Relaxed structures: Fm-3m PbSe(100) on P42/mnm ZnF2(100)

3 cells of PbSe(100) on 4 of ZnF2(100), with [001] along [001]; the film is strained by +1.9% and +1.6% in the plane and −0.3% along its normal. The learned potential PET-MAD placed the film on the substrate, for up to three pairs of terminations. DFT then relaxed up to 6 Å on each side of the interface, with the rest of the substrate held and the rest of the film rigid, and the same atoms of each slab alone.

The interface (64 F, 24 Pb, 24 Se and 32 Zn atoms), relaxed in r2SCAN+rVV10:
144
Lattice="-6.264 0 0 -3.132 -9.3659 0 0 0 56" pbc="T T F"
F -6.267 -7.641 6.776
F -3.135 -7.641 6.776
F -6.267 -2.958 6.776
F -3.135 -2.958 6.776
Zn -7.832 -7.06 7.749
Zn -4.7 -7.06 7.749
Zn -4.7 -2.377 7.749
Zn -1.568 -2.377 7.749
F -6.265 -5.996 8.625
F -3.133 -5.996 8.625
F -6.265 -1.313 8.625
F -3.133 -1.313 8.625
F -7.829 -8.393 9.239
F -4.697 -8.393 9.239
F -4.697 -3.709 9.239
F -1.565 -3.709 9.239
Zn -6.263 -9.36 10.124
Zn -3.131 -9.36 10.124
Zn -6.263 -4.677 10.124
Zn -3.131 -4.677 10.124
F -7.829 -5.619 11.027
F -4.696 -5.619 11.027
F -4.696 -0.935 11.027
F -1.564 -0.935 11.027
F -6.264 -7.956 11.562
F -3.132 -7.956 11.562
F -6.264 -3.273 11.562
F -3.132 -3.273 11.562
Zn -7.83 -7.024 12.469
Zn -4.698 -7.024 12.469
Zn -4.698 -2.341 12.469
Zn -1.566 -2.341 12.469
F -6.264 -6.101 13.392
F -3.132 -6.101 13.392
F -6.264 -1.418 13.392
F -3.132 -1.418 13.392
F -7.83 -8.443 13.887
F -4.698 -8.443 13.887
F -4.698 -3.76 13.887
F -1.566 -3.76 13.887
Zn -6.264 -4.683 14.81
Zn -3.132 -4.683 14.81
Zn -3.132 0 14.81
Zn 0 0 14.81
F -7.83 -5.606 15.733
F -4.698 -5.606 15.733
F -4.698 -0.923 15.733
F -1.566 -0.923 15.733
F -6.264 -7.948 16.228
F -3.132 -7.948 16.228
F -6.264 -3.265 16.228
F -3.132 -3.265 16.228
Zn -7.83 -7.024 17.151
Zn -4.698 -7.024 17.151
Zn -4.698 -2.341 17.151
Zn -1.566 -2.341 17.151
F -6.264 -6.101 18.075
F -3.132 -6.101 18.075
F -6.264 -1.418 18.075
F -3.132 -1.418 18.075
F -7.83 -8.443 18.57
F -4.698 -8.443 18.57
F -4.698 -3.76 18.57
F -1.566 -3.76 18.57
Zn -6.264 -4.683 19.493
Zn -3.132 -4.683 19.493
Zn -3.132 0 19.493
Zn 0 0 19.493
F -7.851 -5.636 20.349
F -4.686 -5.64 20.348
F -4.705 -0.969 20.395
F -1.561 -0.967 20.391
F -6.285 -8 20.956
F -3.141 -7.979 20.953
F -6.253 -3.35 21.027
F -3.138 -3.305 20.974
Zn -7.879 -6.989 21.82
Zn -4.696 -6.986 21.814
Zn -4.669 -2.357 21.889
Zn -1.59 -2.345 21.862
F -6.296 -5.965 22.483
F -3.16 -5.987 22.748
F -6.258 -1.358 22.672
F -3.136 -1.287 22.704
F -4.69 -8.284 23.316
F -7.87 -8.251 23.385
F -4.652 -3.602 23.513
F -1.593 -3.534 23.463
Zn -6.319 -4.651 23.927
Zn -6.276 -0.043 24.11
Zn -6.286 -9.267 24.173
Zn -3.256 -4.954 24.564
F -5.014 -5.752 24.881
F -7.724 -5.63 24.925
F -4.704 -0.744 25.046
F -1.589 -0.576 25.125
Se -3.326 -4.821 27.258
Pb -3.558 -8.325 27.421
Se -6.479 -8.074 27.355
Pb -6.609 -5.149 27.363
Pb -3.555 -1.875 27.401
Se -6.472 -1.888 27.511
Pb -6.593 -8.159 30.319
Se -3.416 -8.094 30.299
Pb -3.459 -4.998 30.348
Pb -6.582 -1.953 30.35
Se -6.535 -5.024 30.362
Se -3.404 -1.879 30.367
Se -6.556 -8.132 33.463
Pb -3.424 -8.132 33.463
Pb -6.556 -5.01 33.463
Se -3.424 -5.01 33.463
Se -6.556 -1.888 33.463
Pb -3.424 -1.888 33.463
Pb -6.556 -8.132 36.526
Se -3.424 -8.132 36.526
Se -6.556 -5.01 36.526
Pb -3.424 -5.01 36.526
Pb -6.556 -1.888 36.526
Se -3.424 -1.888 36.526
Se -6.556 -8.132 39.589
Pb -3.424 -8.132 39.589
Pb -6.556 -5.01 39.589
Se -3.424 -5.01 39.589
Se -6.556 -1.888 39.589
Pb -3.424 -1.888 39.589
Pb -6.556 -8.132 42.652
Se -3.424 -8.132 42.652
Se -6.556 -5.01 42.652
Pb -3.424 -5.01 42.652
Pb -6.556 -1.888 42.652
Se -3.424 -1.888 42.652
Se -6.554 -8.148 45.842
Se -3.422 -5.026 45.842
Se -6.554 -1.904 45.842
Pb -3.418 -8.139 45.881
Pb -6.55 -5.018 45.881
Pb -3.418 -1.895 45.881
Pb -6.561 -8.125 48.699
Pb -3.429 -5.003 48.699
Pb -6.561 -1.881 48.699
Se -3.419 -8.146 48.76
Se -6.551 -5.025 48.76
Se -3.419 -1.903 48.76

The strained slab of Fm-3m PbSe(100) alone (24 Pb and 24 Se atoms), relaxed in r2SCAN+rVV10:
48
Lattice="-6.264 0 0 -3.132 -9.3659 0 0 0 34.56" pbc="T T F"
Se -6.649 -8.235 6.581
Pb -3.641 -8.085 6.643
Se -3.614 -5.113 6.58
Pb -6.615 -4.956 6.646
Se -6.615 -1.988 6.58
Pb -3.604 -1.838 6.644
Pb -6.701 -8.162 9.492
Se -3.548 -8.198 9.519
Se -6.694 -5.075 9.52
Pb -3.543 -5.041 9.491
Se -3.535 -1.954 9.522
Pb -6.684 -1.919 9.494
Se -6.69 -8.161 12.678
Pb -3.558 -8.161 12.678
Pb -6.69 -5.039 12.678
Se -3.558 -5.039 12.678
Se -6.69 -1.917 12.678
Pb -3.558 -1.917 12.678
Pb -6.69 -8.161 15.742
Se -3.558 -8.161 15.742
Se -6.69 -5.039 15.742
Pb -3.558 -5.039 15.742
Pb -6.69 -1.917 15.742
Se -3.558 -1.917 15.742
Se -6.69 -8.161 18.805
Pb -3.558 -8.161 18.805
Pb -6.69 -5.039 18.805
Se -3.558 -5.039 18.805
Se -6.69 -1.917 18.805
Pb -3.558 -1.917 18.805
Pb -6.69 -8.161 21.868
Se -3.558 -8.161 21.868
Se -6.69 -5.039 21.868
Pb -3.558 -5.039 21.868
Pb -6.69 -1.917 21.868
Se -3.558 -1.917 21.868
Se -6.689 -8.177 25.058
Pb -3.553 -8.168 25.097
Se -3.557 -5.055 25.058
Pb -6.685 -5.046 25.097
Se -6.689 -1.933 25.058
Pb -3.553 -1.924 25.097
Pb -6.696 -8.154 27.915
Pb -3.564 -5.032 27.915
Pb -6.695 -1.91 27.915
Se -3.554 -8.175 27.976
Se -6.686 -5.053 27.976
Se -3.554 -1.931 27.976
